Relaxed structures: I4/mmm Ba4As2O(001) on Pnma Ca2SiO4(100)

4 cells of Ba4As2O(001) on 3 of Ca2SiO4(100), with [010] along [001]; the film is strained by −1.2% and −1.5% in the plane and +1.0% along its normal. The learned potential PET-MAD placed the film on the substrate, for up to three pairs of terminations. DFT then relaxed up to 6 Å on each side of the interface, with the rest of the substrate held and the rest of the film rigid, and the same atoms of each slab alone.

The interface (24 As, 48 Ba, 48 Ca, 108 O and 24 Si atoms), relaxed in r2SCAN+rVV10:
252
Lattice="5.0723 0 0 0 20.2354 0 0 0 60.48" pbc="T T F"
Ca 2.29 5.062 6.816
Ca 2.29 11.807 6.816
Ca 2.29 18.552 6.816
O 1.528 0.314 7.173
O 1.532 3.062 7.176
O 1.528 7.059 7.173
O 1.532 9.807 7.176
O 1.528 13.804 7.173
O 1.532 16.552 7.176
Si 2.108 1.687 7.872
Si 2.108 8.432 7.872
Si 2.108 15.177 7.872
O 3.705 1.685 8.074
O 3.705 8.431 8.074
O 3.705 15.176 8.074
O 3.593 5.06 8.508
O 3.593 11.805 8.508
O 3.593 18.55 8.508
Ca 5.015 0.055 8.945
Ca 5.016 3.319 8.942
Ca 5.015 6.8 8.945
Ca 5.016 10.064 8.942
Ca 5.015 13.545 8.945
Ca 5.016 16.809 8.942
O 1.408 1.686 9.387
O 1.408 8.431 9.387
O 1.408 15.177 9.387
O 1.275 5.059 9.903
O 1.275 11.804 9.903
O 1.275 18.55 9.903
Si 2.891 5.059 10.031
Si 2.891 11.804 10.031
Si 2.891 18.549 10.031
O 3.541 3.753 10.764
O 3.541 6.364 10.766
O 3.541 10.498 10.764
O 3.541 13.11 10.766
O 3.541 17.243 10.764
O 3.541 19.855 10.766
Ca 2.571 1.687 11.335
Ca 2.571 8.432 11.335
Ca 2.571 15.177 11.335
Ca 0.053 5.059 12.033
Ca 0.053 11.804 12.033
Ca 0.053 18.549 12.033
O 1.028 0.372 12.663
O 1.028 3 12.663
O 1.028 7.117 12.663
O 1.028 9.745 12.663
O 1.028 13.862 12.663
O 1.028 16.491 12.663
Si 0.366 1.686 13.402
O 3.812 1.686 13.444
Si 0.366 8.431 13.402
O 3.812 8.431 13.444
Si 0.366 15.177 13.402
O 3.812 15.177 13.444
O 4.046 5.059 14.046
O 4.046 11.804 14.046
O 4.046 18.549 14.046
Ca 2.536 0 14.483
Ca 2.536 3.373 14.483
Ca 2.536 6.745 14.483
Ca 2.536 10.118 14.483
Ca 2.536 13.49 14.483
Ca 2.536 16.863 14.483
O 1.026 1.686 14.92
O 1.026 8.431 14.92
O 1.026 15.177 14.92
O 1.26 5.059 15.522
O 1.26 11.804 15.522
O 1.26 18.549 15.522
Si 4.707 5.059 15.564
Si 4.707 11.804 15.564
Si 4.707 18.549 15.564
O 4.044 3.745 16.303
O 4.044 6.373 16.303
O 4.044 10.49 16.303
O 4.044 13.118 16.303
O 4.044 17.235 16.303
O 4.044 19.863 16.303
Ca 5.019 1.686 16.933
Ca 5.019 8.431 16.933
Ca 5.019 15.177 16.933
Ca 2.483 5.059 17.619
Ca 2.483 11.804 17.619
Ca 2.483 18.549 17.619
O 1.508 0.372 18.25
O 1.508 3 18.25
O 1.508 7.117 18.25
O 1.508 9.745 18.25
O 1.508 13.862 18.25
O 1.508 16.491 18.25
Si 2.17 1.686 18.989
O 3.796 1.686 19.031
Si 2.17 8.431 18.989
O 3.796 8.431 19.031
Si 2.17 15.177 18.989
O 3.796 15.177 19.031
O 3.563 5.059 19.632
O 3.563 11.804 19.632
O 3.563 18.549 19.632
Ca 0 0 20.07
Ca 0 3.373 20.07
Ca 0 6.745 20.07
Ca 0 10.118 20.07
Ca 0 13.49 20.07
Ca 0 16.863 20.07
O 1.51 1.686 20.507
O 1.51 8.431 20.507
O 1.51 15.177 20.507
O 1.276 5.059 21.109
O 1.276 11.804 21.109
O 1.276 18.549 21.109
Si 2.902 5.059 21.151
Si 2.902 11.804 21.151
Si 2.902 18.549 21.151
O 3.564 3.745 21.89
O 3.564 6.373 21.89
O 3.564 10.49 21.89
O 3.564 13.118 21.89
O 3.564 17.235 21.89
O 3.564 19.863 21.89
Ca 2.59 1.686 22.52
Ca 2.59 8.431 22.52
Ca 2.59 15.177 22.52
Ca 0.058 5.047 23.173
Ca 0.056 18.558 23.173
Ca 0.014 11.795 23.271
O 1.01 0.38 23.821
O 1.015 2.993 23.825
O 1.01 7.122 23.793
O 1.028 13.849 23.843
O 1.004 16.476 23.794
O 1.035 9.75 23.858
Si 0.343 1.686 24.563
O 3.792 1.685 24.609
Si 0.372 8.43 24.56
O 3.823 8.432 24.644
Si 0.368 15.165 24.557
O 3.818 15.165 24.645
O 4.029 5.001 25.144
O 4.012 18.594 25.132
O 3.994 11.791 25.328
Ca 2.536 6.688 25.542
Ca 2.503 3.365 25.622
Ca 2.52 16.908 25.553
Ca 2.491 20.233 25.623
Ca 2.507 10.145 25.748
Ca 2.507 13.442 25.7
O 0.999 1.685 26.088
O 1.074 8.37 26.073
O 1.069 15.211 26.068
O 1.242 5.054 26.64
O 1.224 18.548 26.627
Si 4.677 18.573 26.642
Si 4.694 5.033 26.655
O 1.211 11.812 26.672
Si 4.678 11.776 26.863
O 3.991 6.358 27.336
O 3.983 17.255 27.337
O 4.071 3.702 27.398
O 4.039 19.892 27.386
O 4.082 10.377 27.537
O 4.075 13.184 27.546
Ca 5.001 8.256 27.921
Ca 4.968 15.369 27.912
Ca 4.852 1.657 28.03
Ba 2.609 4.876 29.248
Ba 2.616 18.662 29.28
Ba 2.924 13.416 29.904
Ba 2.958 9.468 30.332
As 1.187 1.479 30.473
As 0.648 16.312 30.532
As 0.451 6.929 30.561
As 0.489 11.562 30.919
Ba 3.335 1.468 32.851
O 3.061 9.104 32.882
Ba 0.658 3.932 32.976
Ba 3.171 6.51 33.022
Ba 3.199 16.659 32.953
Ba 0.666 19.208 33.049
Ba 0.593 14.162 33.061
Ba 0.549 9.074 33.2
O 3.162 4.018 33.393
Ba 3.151 11.645 33.374
O 3.116 14.144 33.391
O 3.173 19.184 33.397
As 0.621 1.49 35.415
As 0.621 6.549 35.415
As 0.621 11.608 35.415
As 0.621 16.667 35.415
Ba 3.157 4.02 36.095
Ba 3.157 9.079 36.095
Ba 3.157 14.137 36.095
Ba 3.157 19.196 36.095
Ba 0.621 1.49 38.695
Ba 0.621 6.549 38.695
Ba 0.621 11.608 38.695
Ba 0.621 16.667 38.695
As 3.157 4.02 39.374
As 3.157 9.079 39.374
As 3.157 14.138 39.374
As 3.157 19.197 39.374
O 0.621 1.49 41.747
Ba 3.157 1.49 41.747
Ba 0.621 4.02 41.747
O 0.621 6.549 41.747
Ba 3.157 6.549 41.747
Ba 0.621 9.079 41.747
O 0.621 11.608 41.747
Ba 3.157 11.608 41.747
Ba 0.621 14.137 41.747
O 0.621 16.667 41.747
Ba 3.157 16.667 41.747
Ba 0.621 19.196 41.747
As 3.157 4.02 44.12
As 3.157 9.079 44.12
As 3.157 14.137 44.12
As 3.157 19.196 44.12
Ba 0.621 1.49 44.799
Ba 0.621 6.549 44.799
Ba 0.621 11.608 44.799
Ba 0.621 16.667 44.799
Ba 3.157 4.02 47.399
Ba 3.157 9.079 47.399
Ba 3.157 14.138 47.399
Ba 3.157 19.197 47.399
As 0.621 1.491 48.079
As 0.621 6.55 48.079
As 0.621 11.608 48.079
As 0.621 16.667 48.079
Ba 3.153 1.496 50.598
Ba 0.618 4.024 50.61
Ba 3.153 6.555 50.598
Ba 0.618 9.082 50.61
Ba 3.153 11.614 50.598
Ba 0.618 14.141 50.61
Ba 3.153 16.672 50.598
Ba 0.618 19.2 50.61
O 3.158 4.024 51.056
O 3.158 9.083 51.056
O 3.158 14.142 51.056
O 3.158 19.201 51.056
As 0.617 1.49 52.872
As 0.617 6.549 52.872
As 0.617 11.608 52.872
As 0.617 16.667 52.872
Ba 3.156 4.032 53.622
Ba 3.156 9.091 53.622
Ba 3.156 14.149 53.622
Ba 3.156 19.208 53.622

The strained slab of I4/mmm Ba4As2O(001) alone (24 As, 48 Ba and 12 O atoms), relaxed in r2SCAN+rVV10:
84
Lattice="5.0723 0 0 0 20.2354 0 0 0 38.4" pbc="T T F"
Ba 3.09 4.018 7.378
Ba 3.09 9.076 7.378
Ba 3.09 14.135 7.378
Ba 3.09 19.194 7.378
As 0.551 1.48 8.076
As 0.551 6.539 8.076
As 0.551 11.597 8.076
As 0.551 16.656 8.076
O 3.089 4.012 9.927
O 3.089 9.071 9.927
O 3.089 14.13 9.927
O 3.089 19.189 9.927
Ba 0.551 4.011 10.342
Ba 0.551 9.07 10.342
Ba 0.551 14.128 10.342
Ba 0.551 19.187 10.342
Ba 3.085 1.483 10.351
Ba 3.085 6.542 10.351
Ba 3.085 11.601 10.351
Ba 3.085 16.659 10.351
As 0.553 1.479 12.865
As 0.553 6.538 12.865
As 0.553 11.597 12.865
As 0.553 16.656 12.865
Ba 3.089 4.009 13.545
Ba 3.089 9.068 13.545
Ba 3.089 14.127 13.545
Ba 3.089 19.186 13.545
Ba 0.553 1.48 16.145
Ba 0.553 6.538 16.145
Ba 0.553 11.597 16.145
Ba 0.553 16.656 16.145
As 3.089 4.009 16.825
As 3.089 9.068 16.825
As 3.089 14.127 16.825
As 3.089 19.186 16.825
O 0.553 1.479 19.197
Ba 3.089 1.48 19.198
Ba 0.553 4.009 19.197
O 0.553 6.538 19.197
Ba 3.089 6.538 19.198
Ba 0.553 9.068 19.197
O 0.553 11.597 19.197
Ba 3.089 11.597 19.198
Ba 0.553 14.127 19.197
O 0.553 16.656 19.197
Ba 3.089 16.656 19.198
Ba 0.553 19.185 19.197
As 3.089 4.009 21.57
As 3.089 9.068 21.57
As 3.089 14.127 21.57
As 3.089 19.186 21.57
Ba 0.553 1.479 22.25
Ba 0.553 6.538 22.25
Ba 0.553 11.597 22.25
Ba 0.553 16.656 22.25
Ba 3.089 4.009 24.85
Ba 3.089 9.068 24.85
Ba 3.089 14.127 24.85
Ba 3.089 19.186 24.85
As 0.553 1.48 25.53
As 0.553 6.539 25.53
As 0.553 11.597 25.53
As 0.553 16.656 25.53
Ba 3.085 1.485 28.049
Ba 3.085 6.544 28.049
Ba 3.085 11.603 28.049
Ba 3.085 16.662 28.049
Ba 0.55 4.013 28.06
Ba 0.55 9.071 28.06
Ba 0.55 14.13 28.06
Ba 0.55 19.189 28.06
O 3.09 4.013 28.507
O 3.09 9.072 28.507
O 3.09 14.131 28.507
O 3.09 19.19 28.507
As 0.548 1.479 30.322
As 0.548 6.538 30.322
As 0.548 11.597 30.322
As 0.548 16.656 30.322
Ba 3.088 4.021 31.072
Ba 3.088 9.08 31.072
Ba 3.088 14.139 31.072
Ba 3.088 19.197 31.072
